Relaxed surfaces of Zr3SnBi2Co3Cu (Imm2)

Miller indices refer to the conventional cell with roughly a = 4.4 Å, b = 4.4 Å, c = 18.6 Å. A slab's termination, or an adsorbate's site, needn't be the most stable one. Unless it was free, the lattice is the bulk crystal's, which may come from another functional.

A (100) slab (10 Bi, 15 Co, 5 Cu, 5 Sn and 15 Zr atoms), relaxed in r2SCAN+rVV10:
50
Lattice="4.3405 0 0 0 18.7975 0 0 0 23.7926" pbc="T T F"
Cu 2.17 4.532 6.977
Bi 0 9.327 7.317
Bi 0 15.713 7.295
Sn 0 3.129 7.393
Zr 0 0.076 7.608
Co 2.17 1.662 7.612
Zr 0 6.202 7.638
Co 2.17 7.705 7.599
Zr 0 12.414 7.635
Co 2.17 14.098 7.891
Zr 2.17 3.104 9.608
Zr 2.17 9.368 9.627
Co 0 10.966 9.63
Zr 2.17 15.787 9.64
Co 0 17.398 9.625
Bi 2.17 0.07 9.739
Cu 0 14.096 9.675
Co 0 4.736 9.776
Bi 2.17 6.29 9.751
Sn 2.17 12.407 9.774
Zr 0 0.108 11.896
Co 2.17 1.615 11.896
Sn 0 3.079 11.896
Cu 2.17 4.507 11.896
Zr 0 6.362 11.896
Co 2.17 7.866 11.896
Bi 0 9.418 11.896
Zr 0 12.45 11.896
Co 2.17 14.087 11.896
Bi 0 15.792 11.896
Co 0 4.736 14.016
Bi 2.17 6.29 14.042
Sn 2.17 12.407 14.018
Bi 2.17 0.07 14.053
Cu 0 14.096 14.118
Zr 2.17 3.104 14.185
Zr 2.17 9.368 14.166
Co 0 10.966 14.163
Zr 2.17 15.787 14.152
Co 0 17.398 14.168
Co 2.17 14.098 15.901
Zr 0 0.076 16.184
Co 2.17 1.662 16.18
Zr 0 6.202 16.155
Co 2.17 7.705 16.194
Zr 0 12.414 16.157
Sn 0 3.129 16.399
Bi 0 9.327 16.476
Bi 0 15.713 16.498
Cu 2.17 4.532 16.816

A (001) slab (8 Bi, 12 Co, 4 Cu, 4 Sn and 12 Zr atoms), relaxed in r2SCAN+rVV10 with the first 24 atoms held:
40
Lattice="6.1779 0 0 0.0789 6.1774 0 0 0 33.7975" pbc="T T F"
Sn 0 0 12.286
Zr 3.089 0 12.347
Zr 0.039 3.089 12.347
Sn 3.128 3.089 12.286
Co 4.653 1.544 13.813
Co 1.604 4.633 13.813
Zr 0 0 15.31
Zr 3.128 3.089 15.31
Bi 3.089 0 15.369
Bi 0.039 3.089 15.369
Co 1.564 1.544 16.899
Co 4.693 4.633 16.899
Bi 0 0 18.414
Zr 3.089 0 18.438
Zr 0.039 3.089 18.438
Bi 3.128 3.089 18.414
Co 4.653 1.544 20.055
Co 1.604 4.633 20.055
Cu 1.564 1.544 20.194
Cu 4.693 4.633 20.194
Zr 0 0 21.746
Sn 3.089 0 21.684
Sn 0.039 3.089 21.684
Zr 3.128 3.089 21.746
Co 4.653 1.544 8.064
Bi 0.175 3.222 8.807
Bi 3.033 6.044 8.807
Zr 6.14 0.038 9.166
Zr 3.166 3.051 9.166
Co 1.564 1.544 10.706
Cu 4.653 1.544 10.723
Co 4.693 4.633 10.706
Cu 1.604 4.633 10.821
Co 1.564 1.544 23.186
Co 4.693 4.633 23.186
Zr 0.193 3.24 24.604
Zr 3.015 6.026 24.604
Bi 6.019 0.161 24.926
Bi 3.288 2.927 24.926
Co 1.604 4.633 25.92

A (116) slab (10 Bi, 15 Co, 5 Cu, 5 Sn and 15 Zr atoms), relaxed in r2SCAN+rVV10 with the first 10 atoms held:
50
Lattice="6.1779 0 0 -0.1184 13.1984 0 0 0 23.948" pbc="T T F"
Zr 2.971 6.462 11.92
Co 1.406 8.678 11.935
Bi 6.02 10.841 11.899
Zr 2.931 10.859 11.916
Sn 6.099 2.14 11.996
Zr 3.01 2.184 12.039
Co 1.446 4.312 11.968
Bi 6.06 6.504 11.961
Co 1.367 13.094 11.951
Cu 4.456 13.193 12.049
Bi 6.122 1.949 7.104
Bi 5.881 10.872 7.296
Cu 4.692 4.264 7.482
Sn 6.051 6.461 7.531
Zr 3.077 2.041 7.602
Co 1.279 8.639 7.745
Zr 2.812 10.895 7.732
Co 1.392 4.22 7.815
Zr 2.864 6.347 7.77
Co 1.387 13.059 7.776
Cu 1.174 2.143 9.59
Co 4.585 2.103 9.68
Co 4.429 6.473 9.735
Zr 6.053 8.671 9.662
Co 4.386 10.865 9.689
Zr 6.016 12.972 9.671
Sn 3.018 4.235 9.844
Zr 6.077 4.402 9.844
Bi 2.954 8.652 9.772
Bi 2.948 13.108 9.794
Bi 3.058 8.703 14.012
Bi 3.042 4.357 14.141
Co 4.486 2.132 14.174
Zr 6.139 4.275 14.192
Co 4.511 6.513 14.195
Zr -0.077 8.628 14.177
Cu 1.224 11.04 14.232
Co 4.48 10.974 14.155
Sn 2.926 13.115 14.169
Zr 6.138 0.12 14.312
Co 1.48 8.778 16.069
Zr 2.865 2.1 16.159
Co 1.411 4.304 16.162
Zr 2.975 6.638 16.181
Zr 3.094 10.859 16.25
Co 1.342 13.168 16.204
Bi 6.061 6.47 16.541
Sn -0.023 10.966 16.547
Bi 5.935 2.189 16.636
Cu 4.906 8.796 16.933

A (010) slab (10 Bi, 15 Co, 5 Cu, 5 Sn and 15 Zr atoms), relaxed in r2SCAN+rVV10:
50
Lattice="4.3963 0 0 0 18.7975 0 0 0 23.6809" pbc="T T F"
Bi 0 3.22 7.192
Cu 2.198 4.967 7.179
Bi 0 9.398 7.288
Sn 0 15.613 7.433
Zr 0 0.061 7.604
Co 2.198 1.549 7.617
Co 2.198 7.68 7.573
Zr 0 12.504 7.576
Zr 0 6.35 7.738
Co 2.198 14.08 7.871
Zr 2.198 3.095 9.549
Zr 2.198 9.222 9.591
Co 0 10.913 9.598
Co 0 17.333 9.613
Bi 2.198 0.032 9.708
Co 0 4.712 9.734
Sn 2.198 6.214 9.744
Bi 2.198 12.321 9.719
Cu 0 14.243 9.68
Zr 2.198 15.811 9.659
Co 2.198 1.533 11.84
Bi 0 3.01 11.84
Cu 2.198 4.642 11.84
Zr 0 6.366 11.84
Co 2.198 7.82 11.84
Bi 0 9.393 11.84
Zr 0 12.467 11.84
Co 2.198 14.059 11.84
Sn 0 15.726 11.84
Zr 0 18.767 11.84
Co 0 4.712 13.947
Sn 2.198 6.214 13.937
Bi 2.198 0.032 13.973
Bi 2.198 12.321 13.962
Cu 0 14.243 14.001
Zr 2.198 15.811 14.021
Zr 2.198 3.095 14.132
Zr 2.198 9.222 14.09
Co 0 10.913 14.083
Co 0 17.333 14.068
Co 2.198 14.08 15.81
Zr 0 6.35 15.943
Zr 0 0.061 16.077
Co 2.198 1.549 16.064
Co 2.198 7.68 16.108
Zr 0 12.504 16.105
Sn 0 15.613 16.248
Bi 0 9.398 16.393
Bi 0 3.22 16.489
Cu 2.198 4.967 16.502

A (101) slab (12 Bi, 18 Co, 6 Cu, 6 Sn and 18 Zr atoms), relaxed in r2SCAN+rVV10 with the first 22 atoms held:
60
Lattice="4.3405 0 0 0 19.3048 0 0 0 27.8423" pbc="T T F"
Bi 2.17 6.689 11.781
Bi 0 16.342 11.781
Co 0 5.092 12.154
Co 2.17 14.744 12.154
Zr 2.17 3.444 12.54
Zr 0 13.097 12.54
Bi 2.17 0.503 13.228
Bi 0 10.155 13.228
Co 2.17 8.665 13.576
Co 0 18.317 13.576
Zr 0 7.166 13.927
Zr 2.17 16.818 13.927
Cu 2.17 5.457 14.327
Cu 0 15.109 14.327
Sn 0 4.005 14.666
Sn 2.17 13.657 14.666
Co 2.17 2.518 15.014
Co 0 12.17 15.014
Zr 0 1.06 15.355
Zr 2.17 10.713 15.355
Bi 2.17 7.69 16.062
Bi 0 17.343 16.062
Bi 0 15.175 7.507
Co 0 4.147 8.119
Cu 2.17 5.397 8.085
Co 2.17 13.784 8.268
Zr 0 12.073 8.386
Zr 2.17 2.668 8.537
Bi 0 9.045 8.746
Bi 2.17 18.939 8.727
Co 2.17 7.576 9.334
Co 0 17.374 9.28
Zr 2.17 15.962 9.608
Zr 0 6.041 9.735
Cu 0 14.183 10.027
Sn 0 3.064 10.525
Sn 2.17 12.606 10.488
Co 2.17 1.593 10.72
Co 0 11.171 10.674
Zr 0 0.044 11.004
Zr 2.17 9.633 10.982
Co 0 6.09 16.409
Co 2.17 15.773 16.357
Zr 2.17 4.51 16.857
Zr 0 14.181 16.872
Bi 0 11.117 17.448
Bi 2.17 1.426 17.474
Co 2.17 9.722 17.86
Co 0 19.257 17.96
Zr 0 8.005 18.238
Zr 2.17 17.688 18.175
Sn 0 4.942 18.964
Sn 2.17 14.746 19.016
Co 2.17 3.466 19.138
Co 0 13.215 19.126
Cu 0 16.24 19.192
Zr 0 1.975 19.503
Cu 2.17 6.183 19.527
Zr 2.17 11.707 19.473
Bi 2.17 8.719 20.346

A (114) slab (8 Bi, 12 Co, 4 Cu, 4 Sn and 12 Zr atoms), relaxed in r2SCAN+rVV10 with the first 17 atoms held:
40
Lattice="6.1779 0 0 3.01 11.2471 0 0 0 24.8729" pbc="T T F"
Co 1.525 4.762 10.476
Cu 4.614 4.879 10.553
Bi 6.178 2.543 10.866
Zr 3.089 2.564 10.879
Co 1.564 0.429 11.324
Zr 6.138 9.5 11.742
Bi 3.05 9.549 11.774
Co 4.614 7.401 12.211
Sn 3.089 5.276 12.662
Zr 6.178 5.328 12.696
Co 4.653 3.066 13.058
Cu 1.564 3.182 13.134
Bi 3.128 0.847 13.447
Zr 6.217 0.867 13.46
Co 7.703 9.979 13.905
Zr 3.089 7.804 14.323
Bi 6.178 7.852 14.355
Sn 2.967 8.579 7.467
Cu 7.486 6.565 7.715
Zr 5.978 8.708 7.747
Bi 3.119 4.321 8.103
Co 4.757 6.525 8.103
Zr 6.241 4.281 8.389
Co 4.633 2.213 8.899
Bi 3.052 0.106 9.067
Zr 2.988 11.162 9.184
Co 7.625 9.132 9.642
Zr 3.07 7.018 10.083
Sn 6.225 6.961 10.156
Co 7.636 5.634 14.78
Zr 3.196 3.664 15.233
Sn 6.24 3.361 15.282
Co 1.703 1.287 15.527
Zr 6.072 10.413 15.936
Bi 2.978 10.494 16.202
Co 4.497 8.197 16.294
Cu 4.388 1.565 16.476
Zr 5.974 5.965 16.684
Bi 2.873 6.197 17.149
Co 4.555 4.037 17.154

A (112) slab (8 Bi, 12 Co, 4 Cu, 4 Sn and 12 Zr atoms), relaxed in r2SCAN+rVV10 with the first 14 atoms held:
40
Lattice="6.1779 0 0 -0.0395 9.8933 0 0 0 25.774" pbc="T T F"
Co 4.653 3.968 11.42
Bi 0 8.927 11.424
Zr 3.089 8.871 11.405
Cu 1.564 4.1 11.463
Bi 3.128 1.927 12.374
Zr 0.039 1.95 12.382
Co 1.564 6.967 12.405
Co 4.693 0.005 13.369
Sn 0.039 5.034 13.396
Zr 3.128 5.093 13.415
Zr 0.039 7.907 14.34
Co 1.604 3.003 14.354
Cu 4.693 3.136 14.397
Bi 3.128 7.963 14.358
Sn -0.003 6.881 7.505
Co 4.54 2.024 7.742
Cu 4.812 4.594 7.685
Zr 3.151 6.819 7.748
Bi 2.942 9.883 8.34
Zr 6.024 9.845 8.531
Co 1.566 5.112 8.662
Bi 0.156 2.964 9.354
Zr 3.256 2.967 9.457
Co 4.573 7.961 9.463
Co 1.531 0.955 10.412
Zr 6.151 6.034 10.423
Sn 3.142 5.985 10.532
Bi 0.133 0.973 15.215
Zr 3.17 0.983 15.397
Co 4.651 5.989 15.359
Zr 0.213 4.057 16.321
Co 1.54 8.915 16.345
Sn 3.258 4.008 16.382
Co 4.743 1.91 17.081
Zr 3.024 6.907 17.208
Bi 6.11 6.994 17.446
Zr 0.137 0.179 18.039
Cu 1.868 2.47 18.029
Co 1.573 4.993 18.044
Bi 3.159 0.096 18.414

A (103) slab (6 Bi, 9 Co, 3 Cu, 3 Sn and 9 Zr atoms), relaxed in r2SCAN+rVV10 with the first 10 atoms held:
30
Lattice="4.3405 0 0 2.1702 11.4814 0 0 0 24.8887" pbc="T T F"
Cu 2.17 6.271 11.099
Bi 2.17 1.264 11.926
Bi 2.17 8.99 11.876
Sn 4.34 5.05 11.955
Co 4.34 0.012 12.805
Co 2.17 3.8 12.832
Co 4.34 7.647 12.818
Zr 4.34 2.575 13.692
Zr 4.34 10.233 13.689
Zr 2.17 6.262 13.79
Cu 2.169 3.742 7.69
Bi 2.171 6.408 8.303
Bi 4.341 10.263 8.313
Sn 4.34 2.534 8.486
Co 2.17 1.325 9.201
Co 2.17 9.006 9.207
Co 4.341 5.051 9.264
Zr 4.341 0.021 10.071
Zr 4.341 7.731 10.059
Zr 2.17 3.739 10.243
Cu 2.17 8.787 14.673
Bi 4.34 0.03 15.53
Bi 2.17 3.789 15.55
Sn 4.34 7.583 15.578
Co 4.34 10.132 16.339
Co 4.34 2.534 16.449
Co 2.17 6.379 16.448
Zr 2.17 1.271 17.215
Zr 4.34 5.11 17.216
Zr 2.17 8.868 17.312
